Relaxed crystal structures

KLi2F3 (Immm), relaxed in r2SCAN:
{"group": "Immm", "cell": {"a": 3.464, "b": 4.012, "c": 9.823}, "sites": [["K", "2a", 0, 0, 0], ["Li", "4i", 0, 0, 0.3085], ["F", "2c", 0.5, 0.5, 0], ["F", "4j", 0.5, 0, 0.2222]]}
